Relaxed structures: P3121 GeO2(10-10) on Pmc21 ScAlN2(100) [wurtzite (11-20)]

1 cell of GeO2(10-10) on 1 of ScAlN2(100), with [1-210] along [001]; the film is strained by +4.7% and +0.1% in the plane and −1.4% along its normal. The learned potential PET-MAD placed the film on the substrate, for up to three pairs of terminations. DFT then relaxed up to 6 Å on each side of the interface, with the rest of the substrate held and the rest of the film rigid, and the same atoms of each slab alone.

The strained slab of P3121 GeO2(10-10) alone (15 Ge and 30 O atoms), relaxed in r2SCAN+rVV10:
45
Lattice="4.9339 0 0 0 5.9155 0 0 0 33.6" pbc="T T F"
O 3.427 5.338 7.111
O 1.06 4.83 8.142
Ge 2.264 0.149 8.251
O 1.529 1.695 8.396
Ge 4.332 4.673 8.51
O 4.279 3.046 9.148
O 3.408 5.768 9.588
Ge 0.809 2.385 9.854
O 1.915 3.578 10.447
O 0.284 1.331 11.129
O 4.412 4.505 11.778
Ge 2.735 4.017 11.916
Ge 0.302 0.059 12.312
O 1.937 5.412 12.57
O 2.611 2.593 12.92
O 4.63 0.624 13.852
Ge 3.653 2.038 14.21
O 4.626 3.456 14.568
O 2.613 1.479 15.499
O 1.939 4.576 15.854
Ge 0.302 4.015 16.11
Ge 2.769 0.059 16.518
O 4.404 5.412 16.776
O 0.145 2.593 17.126
O 2.163 0.624 18.058
Ge 1.187 2.038 18.416
O 2.159 3.456 18.774
O 0.146 1.479 19.705
O 4.406 4.576 20.06
Ge 2.769 4.015 20.316
Ge 0.302 0.059 20.724
O 1.937 5.412 20.982
O 2.611 2.593 21.332
O 4.609 0.627 22.251
Ge 3.727 2.093 22.59
O 4.764 3.508 22.779
O 2.918 1.692 24.065
O 2.081 4.663 24.13
Ge 0.488 3.973 24.316
O 4.601 5.235 25.199
O 0.574 2.499 25.299
Ge 2.24 2.049 25.633
Ge 2.937 5.009 25.638
O 2.391 0.527 26.494
O 2.861 3.46 26.508

The interface (12 Al, 15 Ge, 24 N, 30 O and 12 Sc atoms), relaxed in r2SCAN+rVV10:
93
Lattice="4.9339 0 0 0 5.9155 0 0 0 51.84" pbc="T T F"
N 1.918 2.082 6.568
N 4.385 3.836 6.568
Al 0.166 2.229 6.877
Al 2.633 3.689 6.877
Sc 2.455 1.004 8.185
Sc 4.923 4.914 8.187
N 4.599 1.103 8.272
N 2.132 4.816 8.272
Al 0.088 2.025 9.927
N 1.971 2.114 9.875
N 4.437 3.802 9.874
Al 2.554 3.891 9.926
Sc 2.464 1.038 11.554
N 4.626 1.085 11.554
N 2.159 4.83 11.554
Sc 4.931 4.878 11.554
Al 0.092 2.013 13.215
N 1.97 2.132 13.215
N 4.437 3.784 13.215
Al 2.559 3.903 13.215
Sc 2.464 1.038 14.876
N 4.626 1.085 14.876
N 2.159 4.83 14.876
Sc 4.931 4.878 14.876
Al 0.092 2.013 16.536
N 1.97 2.132 16.536
N 4.437 3.784 16.536
Al 2.559 3.903 16.536
Sc 2.464 1.038 18.197
N 4.626 1.085 18.197
N 2.159 4.83 18.197
Sc 4.931 4.878 18.197
Al 0.092 2.013 19.858
N 1.97 2.132 19.858
N 4.437 3.784 19.858
Al 2.559 3.903 19.858
N 2.141 4.872 21.429
N 4.604 1.127 21.549
Sc 4.923 4.918 21.513
Sc 2.432 1.064 21.55
Al 0.062 2.137 23.132
Al 2.528 4.036 23.117
N 1.939 2.244 23.189
N 4.409 3.894 23.226
N 2.009 5.173 24.482
Sc 2.36 1.154 24.833
N 4.548 1.191 24.815
Sc 0.025 4.947 24.935
O 1.579 2.572 26.367
O 4.138 3.666 26.382
Ge 4.886 1.798 26.496
O 0.623 0.111 27.063
Ge 2.811 3.234 27.438
O 3.719 1.759 27.858
O 2.244 4.342 28.643
Ge 1.058 5.669 28.711
O 1.586 1.344 29.253
O 4.803 5.095 29.88
O 3.998 2.411 30.544
Ge 2.356 1.874 30.725
Ge 4.846 3.832 31.109
O 1.547 3.269 31.367
O 2.222 0.45 31.716
O 4.24 4.397 32.649
Ge 3.264 5.811 33.007
O 4.237 1.313 33.364
O 2.223 5.252 34.296
O 1.549 2.433 34.651
Ge 4.846 1.873 34.906
Ge 2.379 3.832 35.315
O 4.014 3.269 35.573
O 4.689 0.45 35.922
O 1.773 4.397 36.855
Ge 0.797 5.811 37.213
O 1.769 1.313 37.57
O 4.69 5.252 38.502
O 4.016 2.433 38.857
Ge 2.38 1.873 39.112
Ge 4.846 3.832 39.521
O 1.547 3.269 39.779
O 2.222 0.45 40.128
O 4.219 4.399 41.048
Ge 3.337 5.866 41.387
O 4.375 1.365 41.575
O 1.691 2.52 42.926
O 2.529 5.465 42.861
Ge 0.098 1.83 43.112
O 4.212 3.093 43.996
O 0.184 0.356 44.096
Ge 2.548 2.866 44.435
Ge 1.85 5.822 44.43
O 2.471 1.317 45.305
O 2.002 4.3 45.291

The interface (12 Al, 15 Ge, 24 N, 30 O and 12 Sc atoms), relaxed in r2SCAN+rVV10:
93
Lattice="4.9339 0 0 0 5.9155 0 0 0 53.76" pbc="T T F"
N 1.918 2.082 6.785
N 4.385 3.836 6.785
Al 0.166 2.229 7.094
Al 2.633 3.689 7.094
Sc 2.455 1.004 8.402
Sc 4.923 4.914 8.403
N 4.599 1.103 8.489
N 2.132 4.816 8.489
Al 0.088 2.025 10.143
N 1.971 2.114 10.092
N 4.437 3.802 10.091
Al 2.554 3.891 10.143
Sc 2.464 1.038 11.77
N 4.626 1.085 11.77
N 2.159 4.83 11.77
Sc 4.931 4.878 11.77
Al 0.092 2.013 13.431
N 1.97 2.132 13.431
N 4.437 3.784 13.431
Al 2.559 3.903 13.431
Sc 2.464 1.038 15.092
N 4.626 1.085 15.092
N 2.159 4.83 15.092
Sc 4.931 4.878 15.092
Al 0.092 2.013 16.753
N 1.97 2.132 16.753
N 4.437 3.784 16.753
Al 2.559 3.903 16.753
Sc 2.464 1.038 18.414
N 4.626 1.085 18.414
N 2.159 4.83 18.414
Sc 4.931 4.878 18.414
Al 0.092 2.013 20.075
N 1.97 2.132 20.075
N 4.437 3.784 20.075
Al 2.559 3.903 20.075
N 4.603 1.007 21.591
Sc 2.456 0.964 21.711
N 2.127 4.759 21.783
Sc 4.877 4.823 21.817
Al 0.067 1.808 23.265
Al 2.503 3.722 23.343
N 4.374 3.563 23.429
N 1.926 1.962 23.451
N 4.46 0.513 24.453
N 1.978 4.646 25.029
Sc 2.639 0.937 25.105
Sc 4.781 4.638 25.093
O 3.343 2.442 26.395
Ge 2.425 3.879 26.592
O 3.501 5.321 27.047
O 1.283 3.558 27.916
O 0.684 0.716 28.28
Ge 3.99 0.137 28.574
Ge 1.502 2.129 28.936
O 3.121 1.52 29.211
O 3.834 4.669 29.64
O 0.913 2.668 30.489
Ge 4.9 4.09 30.89
O 0.947 5.499 31.253
O 3.874 3.516 32.178
O 3.2 0.697 32.534
Ge 1.563 0.136 32.789
Ge 4.03 2.095 33.198
O 0.731 1.533 33.456
O 1.406 4.63 33.805
O 3.424 2.66 34.738
Ge 2.447 4.075 35.096
O 3.42 5.492 35.453
O 1.407 3.516 36.384
O 0.733 0.697 36.74
Ge 4.03 0.136 36.995
Ge 1.563 2.095 37.404
O 3.198 1.533 37.662
O 3.872 4.63 38.011
O 0.957 2.66 38.944
Ge 4.915 4.075 39.302
O 0.953 5.492 39.659
O 3.874 3.516 40.59
O 3.2 0.697 40.945
Ge 1.563 0.136 41.201
Ge 4.024 2.088 41.58
O 0.746 1.57 41.826
O 1.583 4.812 42.444
O 3.26 2.553 43.067
Ge 2.275 5.019 44.039
O 3.96 5.438 44.165
Ge 2.641 2.133 44.634
O 1.514 0.66 44.673
O 1.773 3.607 44.964
Ge 4.698 0.209 45.679
O 3.955 1.811 45.711
O 0.232 5.216 46.977

The strained slab of P3121 GeO2(10-10) alone (15 Ge and 30 O atoms), relaxed in r2SCAN+rVV10:
45
Lattice="4.9339 0 0 0 5.9155 0 0 0 33.6" pbc="T T F"
O 4.092 2.663 6.812
O 3.632 5.595 6.829
Ge 4.176 1.114 7.683
Ge 3.477 4.073 7.69
O 1.811 3.626 8.028
O 0.906 0.89 8.122
Ge 1.727 2.151 9.008
O 3.319 1.457 9.191
O 4.152 4.425 9.261
O 1.07 2.61 10.547
Ge 0.033 4.024 10.732
O 0.908 5.495 11.073
O 3.851 3.522 11.989
O 3.177 0.703 12.345
Ge 1.541 0.143 12.6
Ge 4.008 2.102 13.009
O 0.709 1.539 13.267
O 1.383 4.636 13.616
O 3.401 2.667 14.549
Ge 2.425 4.081 14.907
O 3.398 5.499 15.264
O 1.384 3.522 16.195
O 0.711 0.703 16.551
Ge 4.008 0.143 16.806
Ge 1.541 2.102 17.215
O 3.175 1.539 17.473
O 3.85 4.636 17.822
O 0.934 2.667 18.755
Ge 4.892 4.081 19.113
O 0.931 5.499 19.47
O 3.851 3.522 20.401
O 3.177 0.703 20.757
Ge 1.541 0.143 21.012
Ge 4.001 2.094 21.391
O 0.724 1.577 21.637
O 1.56 4.818 22.255
O 3.237 2.56 22.878
Ge 2.252 5.025 23.85
O 3.937 5.444 23.977
Ge 2.619 2.139 24.445
O 1.491 0.667 24.485
O 1.75 3.613 24.775
Ge 4.676 0.215 25.49
O 3.933 1.817 25.522
O 0.209 5.222 26.788
